Relaxed structures from a DFT study of an O dangling bond (backed by two Al) near the interface of amorphous Al2O3 on monolayer MoS2

They can include metastable forms and reference structures, such as a clean host or a free molecule. Learned potentials proposed many of the starting structures, and made any amorphous part.

A periodic cell (Al60H7Mo16O94S32, charge +1), relaxed in r2SCAN+rVV10:
209
Lattice="12.6898 0 0 0 10.9897 0 0 0 19.6064" pbc="T T T"
S 0.405 7.118 1.55
S 0.386 1.648 1.634
S 3.581 1.639 1.582
S 6.738 1.637 1.584
S 9.911 1.635 1.578
S 1.986 4.373 1.6
S 5.158 4.376 1.582
S 8.326 4.381 1.577
S 11.512 4.377 1.57
S 3.588 7.117 1.565
S 6.745 7.128 1.579
S 9.909 7.134 1.568
S 2.008 9.872 1.577
S 5.166 9.882 1.582
S 8.325 9.879 1.575
S 11.479 9.878 1.569
Mo 1.996 0.723 3.133
Mo 5.153 0.723 3.146
Mo 8.322 0.718 3.133
Mo 11.496 0.708 3.137
Mo 6.744 3.468 3.141
Mo 9.921 3.475 3.129
Mo 1.995 6.214 3.121
Mo 5.163 6.205 3.135
Mo 8.331 6.212 3.128
Mo 11.504 6.216 3.113
Mo 3.589 8.943 3.124
Mo 0.386 8.951 3.099
Mo 6.749 8.963 3.136
Mo 9.912 8.965 3.131
Mo 0.397 3.481 3.169
Mo 3.575 3.463 3.15
S 1.976 9.842 4.624
S 0.4 1.63 4.694
S 3.567 1.636 4.705
S 6.743 1.637 4.698
S 9.916 1.639 4.671
S 1.997 4.399 4.698
S 5.165 4.38 4.7
S 8.335 4.385 4.692
S 11.492 4.405 4.673
S 0.402 7.132 4.662
S 3.579 7.12 4.687
S 6.748 7.128 4.69
S 9.926 7.135 4.671
S 5.158 9.873 4.692
S 8.332 9.878 4.694
S 11.508 9.863 4.679
H 2 10.607 6.56
H 8.356 7.031 6.779
H 9.129 2.064 7.089
O 1.963 2.75 7.265
O 11.406 3.553 7.319
O 2.353 10.908 7.41
O 10.589 9.169 7.64
O 4.883 2.039 7.712
O 11.681 6.609 7.678
O 8.554 6.93 7.72
O 12.39 0.648 7.786
O 0.793 8.923 7.834
O 9.534 1.666 7.864
O 6.714 4.581 7.975
O 3.946 4.838 8.01
O 1.12 5.386 8.037
Al 1.409 1.333 8.118
Al 12.055 4.925 8.119
Al 11.357 2.072 8.222
Al 10.265 7.572 8.193
Al 12.046 9.906 8.199
Al 5.313 3.62 8.343
Al 2.32 4.105 8.291
Al 0.816 7.176 8.29
O 2.776 7.605 8.291
O 4.599 9.901 8.419
Al 2.573 9.405 8.457
Al 7.168 6.094 8.609
O 5.664 7.155 8.573
Al 5.234 0.617 8.66
Al 4.007 6.445 8.735
O 6.906 1.064 9.127
O 0.309 2.685 9.264
Al 8.64 1.441 9.413
Al 5.561 8.74 9.375
O 2.344 1.151 9.614
O 11.579 4.866 9.845
O 10.129 7.268 9.9
O 10.772 1.945 9.965
O 2.603 3.801 10.031
O 0.266 7.344 9.987
O 12.037 9.926 9.991
O 5.26 3.414 10.144
O 9.378 0.009 10.156
O 2.186 9.697 10.215
O 7.631 6.206 10.314
O 6.912 9.348 10.265
O 4.876 0.598 10.455
O 3.723 6.171 10.483
Al 1.601 2.442 10.576
O 8.031 2.596 10.643
Al 11.739 3.3 10.676
Al 11.554 6.44 10.75
Al 11.172 0.278 10.806
Al 6.22 1.951 10.833
Al 3.148 0.207 10.911
O 4.668 8.576 10.888
Al 0.613 8.877 10.897
Al 3.986 4.456 11.052
Al 8.246 10.111 11.11
Al 8.951 7.174 11.324
O 0.11 0.922 11.382
Al 3.451 7.549 11.621
O 0.486 3.248 11.809
Al 6.843 5.635 11.778
Al 5.646 9.953 11.759
O 9.188 8.852 11.877
O 7.066 0.184 12.008
O 10.553 3.573 12.039
O 2.599 1.699 12.084
Al 8.84 3.152 12.075
O 10.262 6.268 12.102
O 1.796 7.952 12.118
O 12.591 5.723 12.232
O 5.319 4.973 12.253
O 12.086 8.448 12.303
O 3.936 10.404 12.391
O 10.634 10.847 12.506
O 5.873 2.3 12.602
O 2.875 4.386 12.583
O 7.706 4.342 12.692
O 7.744 6.819 12.741
Al 0.766 1.562 12.885
Al 1.01 4.446 13.069
Al 10.953 4.979 13.096
Al 0.495 7.189 13.115
Al 10.589 9.13 13.054
O 8.825 1.829 13.211
O 6.212 9.03 13.201
O 4.032 7.126 13.305
Al 7.081 1.261 13.612
Al 3.217 2.717 13.573
Al 10.325 1.076 13.709
Al 6.086 3.836 13.667
O 1.425 0.05 13.766
Al 3.164 10.827 13.853
Al 3.398 5.594 13.997
O 12.015 1.566 14.073
O 1.489 2.874 14.107
Al 8.102 5.754 14.11
O 1.581 5.884 14.122
Al 4.924 8.381 14.176
O 12.192 4.371 14.295
O 9.643 4.844 14.311
O 4.33 3.905 14.455
O 9.484 8.651 14.49
O 3.75 1.307 14.632
O 12.132 7.173 14.644
O 6.862 2.635 14.814
O 6.544 5.273 14.808
Al 7.496 9.154 14.763
O 6.965 10.919 14.805
O 3.653 9.488 14.913
O 11.726 9.766 14.877
Al 0.26 10.984 15.074
O 9.797 0.451 15.22
Al 12.604 2.856 15.371
O 6.037 8.251 15.514
Al 0.072 5.668 15.65
O 8.453 6.594 15.733
O 3.652 5.879 15.811
Al 10.114 7.162 15.773
Al 9.922 4.377 16.03
Al 12.555 8.396 15.965
Al 10.045 9.822 16.029
O 0.518 1.317 16.246
O 10.816 2.847 16.217
Al 4.445 4.346 16.224
O 1.141 9.67 16.227
Al 4.096 1.455 16.385
O 11.02 5.709 16.39
O 8.262 9.641 16.44
O 0.691 4.138 16.466
Al 2.887 9.537 16.498
Al 7.083 0.04 16.647
Al 7.034 2.774 16.579
Al 7.1 5.532 16.601
O 0.988 7.03 16.607
Al 9.864 1.429 16.678
O 3.371 3.031 16.801
O 8.349 4.152 16.776
O 10.923 8.379 16.768
O 5.746 1.331 16.88
O 8.174 1.463 17.142
O 5.919 4.107 17.054
Al 2.654 6.627 17.112
O 3.034 0.213 17.187
Al 5.585 8.099 17.206
O 3.651 8.161 17.327
O 10.594 0.034 17.487
Al 1.986 3.835 17.603
Al 1.376 0.784 17.663
O 6.337 6.671 17.702
O 5.967 9.812 17.706
H 11.353 10.915 18.085
O 2.614 5.306 18.222
H 5.383 10.288 18.307
O 1.543 2.365 18.552
H 0.478 9.894 18.805
O 0.414 10.85 18.768
H 1.014 2.381 19.367

A periodic cell (Al60H7Mo16O94S32, net moment 1 μB), relaxed in r2SCAN+rVV10:
209
Lattice="12.6898 0 0 0 10.9897 0 0 0 19.6064" pbc="T T T"
S 0.311 7.271 1.548
S 0.292 1.79 1.629
S 3.48 1.779 1.592
S 6.634 1.782 1.579
S 9.811 1.782 1.568
S 1.884 4.516 1.596
S 5.054 4.523 1.581
S 8.223 4.53 1.565
S 11.414 4.524 1.561
S 3.484 7.27 1.575
S 6.639 7.278 1.578
S 9.809 7.283 1.559
S 1.915 10.017 1.588
S 5.06 10.025 1.59
S 8.222 10.023 1.571
S 11.384 10.023 1.569
Mo 1.893 0.86 3.147
Mo 8.223 0.865 3.126
Mo 11.394 0.857 3.131
Mo 6.645 3.614 3.136
Mo 9.82 3.625 3.118
Mo 1.891 6.358 3.124
Mo 5.062 6.352 3.138
Mo 8.231 6.359 3.12
Mo 11.406 6.364 3.103
Mo 0.295 9.103 3.106
Mo 3.478 9.094 3.143
Mo 6.649 9.108 3.14
Mo 9.813 9.113 3.127
Mo 5.058 0.868 3.151
Mo 0.294 3.625 3.161
Mo 3.472 3.609 3.151
S 0.29 1.776 4.697
S 3.465 1.781 4.705
S 6.65 1.785 4.697
S 9.814 1.793 4.665
S 1.889 4.54 4.702
S 5.066 4.523 4.7
S 8.238 4.531 4.685
S 11.39 4.558 4.671
S 0.298 7.277 4.665
S 3.473 7.262 4.696
S 6.651 7.271 4.691
S 9.828 7.279 4.666
S 1.866 9.995 4.666
S 5.06 10.02 4.701
S 8.236 10.027 4.694
S 11.406 10.017 4.679
H 8.423 6.894 6.762
H 9.188 1.887 7.052
H 3.274 0.341 7.151
O 1.974 2.684 7.283
O 11.437 3.507 7.322
O 2.444 10.876 7.368
O 10.617 9.108 7.63
O 4.875 1.912 7.745
O 11.722 6.564 7.682
O 8.591 6.829 7.713
O 12.427 0.59 7.805
O 0.834 8.895 7.844
O 9.594 1.59 7.871
O 6.72 4.484 7.989
O 3.966 4.755 8.021
Al 1.423 1.259 8.13
Al 12.085 4.875 8.117
O 1.152 5.336 8.051
Al 11.4 2.031 8.22
Al 10.293 7.519 8.182
Al 12.059 9.849 8.199
Al 5.32 3.51 8.345
Al 2.333 4.043 8.313
Al 0.845 7.131 8.283
O 2.815 7.549 8.266
Al 2.589 9.35 8.4
O 4.699 9.852 8.382
Al 7.195 6 8.598
O 5.699 7.077 8.565
Al 5.361 0.539 8.696
Al 4.035 6.376 8.72
O 6.992 1.032 9.176
O 0.348 2.643 9.264
Al 8.731 1.417 9.442
Al 5.613 8.669 9.355
O 2.367 1.101 9.629
O 11.614 4.824 9.849
O 10.159 7.218 9.892
O 10.805 1.911 9.967
O 2.628 3.744 10.048
O 0.305 7.297 9.985
O 12.074 9.873 9.989
O 5.285 3.332 10.153
O 6.96 9.298 10.243
O 2.239 9.634 10.179
O 9.441 10.957 10.175
O 7.664 6.143 10.304
O 4.938 0.5 10.476
O 3.756 6.12 10.474
Al 1.623 2.382 10.592
O 8.096 2.579 10.656
Al 11.781 3.26 10.68
Al 11.588 6.4 10.744
Al 11.237 0.231 10.815
Al 6.294 1.902 10.842
Al 3.183 0.141 10.896
O 4.716 8.527 10.867
Al 0.652 8.838 10.877
Al 4.019 4.399 11.047
Al 8.286 10.069 11.092
Al 8.981 7.126 11.309
O 0.156 0.885 11.391
Al 3.487 7.513 11.6
Al 5.675 9.928 11.729
O 0.525 3.219 11.819
Al 6.876 5.586 11.772
O 9.217 8.804 11.864
O 7.118 0.148 11.998
O 10.601 3.54 12.048
O 2.643 1.653 12.098
Al 8.892 3.124 12.094
O 10.294 6.233 12.101
O 1.834 7.918 12.107
O 5.354 4.922 12.246
O 12.625 5.692 12.236
O 12.123 8.409 12.301
O 3.949 10.333 12.386
O 10.68 10.798 12.516
O 5.928 2.255 12.605
O 2.914 4.349 12.587
O 7.745 4.306 12.699
O 7.772 6.779 12.729
Al 0.795 1.526 12.89
Al 10.612 9.078 13.03
Al 1.05 4.415 13.069
Al 10.997 4.951 13.096
Al 0.535 7.159 13.113
O 8.873 1.792 13.217
O 6.247 9.008 13.181
O 4.073 7.094 13.289
Al 7.131 1.222 13.611
Al 3.249 2.68 13.578
Al 10.368 1.028 13.713
Al 6.124 3.792 13.67
O 1.456 0.017 13.777
Al 3.193 10.795 13.844
Al 3.442 5.562 13.985
O 12.05 1.535 14.082
O 1.525 2.841 14.115
Al 8.138 5.716 14.1
O 1.623 5.856 14.116
Al 4.957 8.361 14.154
O 12.233 4.342 14.301
O 9.681 4.807 14.307
O 4.37 3.864 14.456
O 9.526 8.61 14.48
O 3.788 1.268 14.632
O 12.173 7.143 14.647
O 6.908 2.596 14.815
O 6.581 5.236 14.801
Al 7.533 9.12 14.752
O 7.003 10.883 14.802
O 3.694 9.462 14.91
O 11.761 9.74 14.913
Al 0.305 10.946 15.091
O 9.826 0.415 15.223
Al 12.644 2.823 15.374
O 6.071 8.221 15.496
Al 0.107 5.635 15.653
O 8.489 6.556 15.722
O 3.696 5.85 15.794
Al 10.148 7.128 15.767
Al 9.957 4.339 16.027
Al 12.591 8.362 15.977
Al 10.089 9.787 16.03
O 10.851 2.811 16.222
Al 4.471 4.312 16.227
O 1.189 9.625 16.221
O 0.56 1.287 16.253
Al 4.131 1.416 16.385
O 11.053 5.673 16.385
O 8.3 9.6 16.428
O 0.727 4.106 16.472
Al 2.929 9.508 16.496
Al 7.121 0 16.643
Al 7.069 2.734 16.579
Al 7.133 5.492 16.59
O 1.025 6.989 16.611
Al 9.9 1.39 16.682
O 3.402 2.991 16.797
O 8.383 4.115 16.771
O 10.952 8.335 16.773
O 5.783 1.292 16.874
O 5.951 4.067 17.045
O 8.208 1.425 17.142
Al 2.698 6.595 17.099
O 3.066 0.181 17.194
Al 5.623 8.06 17.189
O 3.692 8.126 17.315
O 10.623 10.984 17.49
Al 2.023 3.801 17.607
Al 1.412 0.763 17.677
O 6.368 6.63 17.682
O 6.005 9.77 17.697
H 11.398 10.871 18.072
O 2.682 5.267 18.197
H 5.456 10.227 18.344
O 1.578 2.342 18.561
O 0.393 10.839 18.729
H 0.537 9.916 18.942
H 1.044 2.357 19.378

A periodic cell (Al60H7Mo16O94S32, charge +1, net moment 2 μB), relaxed in r2SCAN+rVV10:
209
Lattice="12.6898 0 0 0 10.9897 0 0 0 19.6064" pbc="T T T"
S 0.295 7.234 1.542
S 0.273 1.748 1.624
S 3.464 1.74 1.585
S 6.62 1.744 1.571
S 9.794 1.741 1.564
S 1.869 4.481 1.589
S 5.039 4.488 1.57
S 8.207 4.491 1.558
S 11.395 4.485 1.553
S 3.467 7.234 1.567
S 6.624 7.241 1.569
S 9.792 7.245 1.552
S 1.897 9.978 1.582
S 5.044 9.988 1.583
S 8.206 9.987 1.566
S 11.369 9.986 1.564
Mo 1.876 0.819 3.138
Mo 5.043 0.831 3.14
Mo 8.207 0.828 3.121
Mo 11.377 0.819 3.129
Mo 3.459 3.574 3.138
Mo 6.628 3.576 3.125
Mo 9.802 3.583 3.111
Mo 1.876 6.32 3.115
Mo 5.045 6.316 3.127
Mo 8.213 6.322 3.111
Mo 11.39 6.326 3.093
Mo 0.278 9.065 3.1
Mo 3.463 9.059 3.135
Mo 6.633 9.071 3.131
Mo 9.797 9.074 3.12
Mo 0.277 3.587 3.151
S 0.275 1.74 4.686
S 3.455 1.744 4.692
S 6.633 1.749 4.689
S 9.795 1.754 4.663
S 1.875 4.503 4.689
S 5.05 4.487 4.688
S 8.219 4.493 4.674
S 11.374 4.519 4.655
S 0.282 7.238 4.654
S 3.458 7.225 4.685
S 6.634 7.235 4.681
S 9.812 7.239 4.654
S 1.851 9.958 4.656
S 5.046 9.985 4.692
S 8.219 9.989 4.685
S 11.388 9.974 4.67
H 8.425 6.854 6.758
H 3.3 0.322 7.124
H 9.255 2.204 7.186
O 1.956 2.684 7.329
O 11.428 3.526 7.312
O 2.466 10.859 7.336
O 10.609 9.119 7.623
O 11.716 6.584 7.665
O 8.591 6.812 7.71
O 12.438 0.577 7.791
O 4.816 1.913 7.752
O 0.85 8.901 7.833
O 9.606 1.683 7.917
O 6.702 4.477 8.002
O 3.94 4.745 8.044
Al 1.449 1.186 8.143
Al 12.07 4.903 8.097
O 1.14 5.343 8.051
Al 11.451 2.05 8.215
Al 10.283 7.527 8.175
Al 12.064 9.84 8.192
Al 0.858 7.141 8.278
O 2.82 7.536 8.253
Al 5.298 3.503 8.359
Al 2.305 4.063 8.393
Al 2.625 9.336 8.397
O 4.68 9.84 8.398
Al 7.194 5.993 8.608
O 5.705 7.079 8.566
Al 5.307 0.544 8.708
Al 4.043 6.376 8.726
O 0.503 2.645 9.09
O 6.944 1.046 9.153
Al 8.647 1.421 9.408
Al 5.639 8.672 9.364
O 2.424 1.073 9.62
O 11.626 4.85 9.837
O 10.158 7.238 9.887
O 11.027 1.943 9.994
O 0.312 7.309 9.975
O 12.092 9.879 9.977
O 2.625 3.724 10.095
O 9.469 0.062 10.175
O 5.274 3.32 10.164
O 6.997 9.317 10.23
O 2.263 9.614 10.174
O 7.668 6.156 10.31
O 4.944 0.485 10.498
O 3.755 6.121 10.477
Al 1.629 2.322 10.602
O 8.095 2.59 10.643
Al 11.591 6.444 10.748
Al 11.325 0.263 10.817
Al 11.731 3.37 10.769
Al 3.193 0.114 10.919
Al 6.274 1.899 10.862
O 4.753 8.52 10.88
Al 0.671 8.843 10.876
Al 4.02 4.402 11.067
Al 8.322 10.109 11.081
Al 8.982 7.163 11.315
O 0.303 0.841 11.367
Al 3.503 7.519 11.609
Al 5.697 9.93 11.741
O 0.513 3.214 11.786
Al 6.879 5.609 11.782
O 9.244 8.845 11.86
O 7.128 0.167 11.989
O 2.675 1.655 12.111
Al 8.86 3.135 12.1
O 10.558 3.592 12.08
O 10.3 6.271 12.101
O 1.844 7.917 12.105
O 5.359 4.933 12.247
O 12.622 5.691 12.227
O 12.133 8.406 12.286
O 3.957 10.312 12.404
O 10.733 10.828 12.497
O 5.933 2.267 12.619
O 2.915 4.358 12.599
O 7.741 4.327 12.713
O 7.776 6.806 12.734
Al 0.83 1.505 12.903
Al 10.645 9.106 13.045
Al 1.049 4.413 13.06
Al 10.986 5.006 13.126
Al 0.545 7.159 13.108
O 8.876 1.798 13.214
O 6.259 9.019 13.197
O 4.079 7.101 13.3
Al 7.134 1.236 13.626
Al 3.261 2.689 13.585
Al 10.376 1.04 13.704
Al 6.128 3.812 13.683
O 1.477 0.017 13.804
Al 3.213 10.802 13.862
Al 3.436 5.574 13.999
O 12.06 1.544 14.061
O 1.525 2.846 14.101
Al 8.127 5.757 14.121
O 1.617 5.86 14.113
Al 4.96 8.372 14.166
O 12.228 4.349 14.293
O 9.677 4.866 14.33
O 4.375 3.877 14.463
O 9.524 8.627 14.479
O 3.801 1.282 14.643
O 12.167 7.139 14.635
O 6.918 2.615 14.823
O 6.575 5.258 14.814
Al 7.533 9.132 14.76
O 7.001 10.897 14.809
O 3.696 9.467 14.929
O 11.769 9.732 14.87
Al 0.304 10.944 15.096
O 9.838 0.419 15.211
Al 12.638 2.83 15.366
O 6.071 8.232 15.508
Al 0.108 5.64 15.652
O 8.473 6.591 15.747
O 3.684 5.854 15.81
Al 10.143 7.134 15.777
Al 9.957 4.356 16.041
Al 12.59 8.361 15.963
Al 10.081 9.793 16.025
O 0.546 1.294 16.25
O 10.846 2.822 16.204
Al 4.476 4.322 16.233
O 1.172 9.637 16.241
Al 4.133 1.428 16.398
O 11.057 5.685 16.399
O 8.3 9.616 16.436
O 0.727 4.109 16.462
Al 2.919 9.516 16.509
Al 7.073 2.751 16.589
Al 7.129 5.512 16.61
O 1.023 6.998 16.602
Al 7.12 0.014 16.651
Al 9.901 1.398 16.67
O 3.403 3.005 16.807
O 8.384 4.136 16.785
O 10.957 8.351 16.763
O 5.785 1.309 16.887
O 8.214 1.438 17.14
O 5.953 4.082 17.057
Al 2.69 6.604 17.113
O 3.058 0.194 17.198
Al 5.615 8.076 17.2
O 3.683 8.137 17.331
O 10.632 0.005 17.476
Al 2.017 3.812 17.607
Al 1.401 0.772 17.674
O 6.356 6.646 17.704
O 6.002 9.786 17.705
H 11.393 10.89 18.073
O 2.653 5.281 18.218
H 5.438 10.253 18.331
O 1.564 2.351 18.56
H 0.495 9.897 18.845
O 0.405 10.847 18.755
H 1.015 2.373 19.363

A periodic cell (Al60H7Mo16O94S32, net moment 1 μB), relaxed in HSE06+D3(BJ):
209
Lattice="12.6898 0 0 0 10.9897 0 0 0 19.6064" pbc="T T T"
S 3.355 1.942 1.62
S 6.505 1.941 1.602
S 9.679 1.942 1.593
S 0.164 1.953 1.635
S 1.754 4.681 1.616
S 4.923 4.685 1.603
S 8.092 4.688 1.588
S 11.28 4.686 1.584
S 0.178 7.433 1.575
S 3.351 7.432 1.601
S 6.506 7.438 1.602
S 9.677 7.443 1.585
S 1.785 10.177 1.625
S 4.932 10.183 1.613
S 8.091 10.182 1.597
S 11.252 10.185 1.593
Mo 1.761 1.026 3.147
Mo 8.093 1.025 3.132
Mo 11.265 1.02 3.133
Mo 6.513 3.772 3.139
Mo 9.688 3.783 3.124
Mo 1.757 6.521 3.131
Mo 4.929 6.513 3.143
Mo 8.098 6.518 3.124
Mo 11.276 6.523 3.109
Mo 0.159 9.264 3.116
Mo 3.35 9.255 3.15
Mo 6.518 9.266 3.147
Mo 9.682 9.272 3.134
Mo 4.931 1.027 3.154
Mo 0.164 3.785 3.155
Mo 3.342 3.773 3.152
S 0.16 1.939 4.676
S 3.339 1.941 4.689
S 6.52 1.944 4.682
S 9.681 1.951 4.657
S 1.753 4.7 4.684
S 4.933 4.685 4.684
S 8.105 4.689 4.668
S 11.261 4.716 4.659
S 0.164 7.439 4.655
S 3.339 7.425 4.683
S 6.519 7.429 4.678
S 9.695 7.434 4.652
S 1.731 10.164 4.651
S 4.931 10.181 4.689
S 8.104 10.187 4.681
S 11.273 10.181 4.666
H 8.486 6.786 6.769
H 3.339 0.213 7.138
H 9.314 1.953 7.109
O 1.99 2.625 7.335
O 11.474 3.468 7.33
O 2.501 10.786 7.376
O 11.758 6.522 7.694
O 8.628 6.754 7.722
O 10.658 9.055 7.66
O 12.491 0.519 7.83
O 4.866 1.86 7.785
O 9.669 1.585 7.92
O 0.882 8.834 7.87
O 6.711 4.437 8.027
O 3.952 4.678 8.082
Al 12.108 4.837 8.11
O 1.174 5.286 8.088
Al 1.494 1.12 8.167
Al 11.499 1.996 8.218
Al 10.326 7.468 8.189
Al 12.103 9.78 8.219
Al 0.878 7.076 8.302
O 2.85 7.476 8.287
Al 5.323 3.449 8.38
Al 2.314 3.995 8.443
Al 2.639 9.266 8.423
O 4.733 9.793 8.406
Al 7.222 5.945 8.614
O 5.729 7.025 8.583
Al 5.36 0.491 8.718
Al 4.071 6.311 8.744
O 0.597 2.617 9.075
O 6.999 0.983 9.173
Al 8.707 1.36 9.411
Al 5.664 8.619 9.369
O 2.469 1.016 9.639
O 11.664 4.783 9.849
O 10.19 7.163 9.896
O 11.061 1.89 9.987
O 0.337 7.246 9.996
O 12.139 9.827 10.002
O 2.677 3.656 10.129
O 9.51 0 10.189
O 5.321 3.266 10.183
O 7.019 9.263 10.242
O 2.294 9.56 10.195
O 7.697 6.107 10.315
O 4.991 0.425 10.507
O 3.793 6.061 10.496
Al 1.665 2.26 10.613
O 8.149 2.535 10.634
Al 11.366 0.216 10.815
Al 11.775 3.302 10.77
Al 11.62 6.372 10.751
Al 3.239 0.055 10.92
Al 6.332 1.845 10.854
O 4.776 8.47 10.88
Al 0.701 8.777 10.887
Al 4.068 4.342 11.077
Al 8.357 10.049 11.078
Al 9.021 7.1 11.32
O 0.332 0.825 11.357
Al 3.531 7.467 11.606
Al 5.738 9.885 11.723
O 0.556 3.171 11.787
Al 6.917 5.55 11.782
O 9.281 8.785 11.854
O 7.174 0.11 11.986
O 2.711 1.596 12.124
Al 8.905 3.076 12.092
O 10.6 3.531 12.074
O 10.337 6.21 12.105
O 1.873 7.852 12.104
O 12.65 5.629 12.227
O 5.4 4.88 12.255
O 12.172 8.35 12.297
O 3.998 10.26 12.4
O 10.778 10.769 12.489
O 5.993 2.21 12.604
O 2.955 4.299 12.606
O 7.783 4.267 12.695
O 7.817 6.741 12.73
Al 0.86 1.462 12.898
Al 10.683 9.053 13.041
Al 1.084 4.359 13.061
Al 11.027 4.941 13.116
Al 0.573 7.093 13.102
O 8.922 1.74 13.198
O 6.298 8.966 13.173
O 4.109 7.057 13.293
Al 7.182 1.182 13.604
Al 3.283 2.641 13.586
Al 10.416 0.979 13.689
Al 6.167 3.747 13.67
Al 3.237 10.767 13.84
O 1.502 10.957 13.775
O 12.088 1.496 14.043
Al 3.476 5.52 13.978
O 1.552 2.793 14.096
Al 8.171 5.682 14.103
O 1.653 5.808 14.091
Al 4.988 8.344 14.134
O 12.263 4.29 14.287
O 9.715 4.79 14.311
O 4.415 3.811 14.453
O 9.551 8.566 14.457
O 3.821 1.234 14.632
O 12.188 7.07 14.623
Al 7.558 9.082 14.729
O 6.962 2.552 14.801
O 6.62 5.188 14.789
O 11.787 9.673 14.847
O 7.029 10.843 14.779
O 3.739 9.44 14.904
Al 0.343 10.863 15.073
O 9.861 0.356 15.182
Al 12.661 2.763 15.351
O 6.098 8.187 15.471
Al 0.126 5.574 15.643
O 8.518 6.513 15.718
Al 10.18 7.067 15.741
O 3.714 5.788 15.778
Al 12.615 8.294 15.948
Al 9.982 4.289 16.022
Al 10.104 9.727 15.996
O 1.218 9.543 16.139
O 0.57 1.222 16.221
O 10.866 2.753 16.187
Al 4.497 4.261 16.22
Al 4.155 1.366 16.383
O 0.748 4.041 16.448
O 11.081 5.617 16.38
O 8.32 9.559 16.396
Al 2.943 9.462 16.473
Al 9.925 1.323 16.645
Al 7.1 2.686 16.561
Al 7.158 5.442 16.576
O 1.042 6.923 16.581
Al 7.143 10.944 16.616
O 10.979 8.283 16.729
O 3.428 2.941 16.79
O 8.41 4.069 16.76
O 5.809 1.244 16.855
O 5.981 4.013 17.024
O 8.237 1.372 17.108
Al 2.715 6.544 17.072
O 3.064 0.138 17.171
Al 5.64 8.012 17.156
O 3.706 8.075 17.277
O 10.64 10.914 17.442
Al 2.045 3.756 17.585
O 6.374 6.58 17.645
Al 1.42 0.739 17.658
O 6.028 9.714 17.673
H 11.416 10.779 18.017
O 2.7 5.22 18.166
H 5.532 10.147 18.371
O 1.587 2.309 18.547
O 0.361 10.763 18.596
H 1.016 2.34 19.333
H 0.631 10.179 19.302
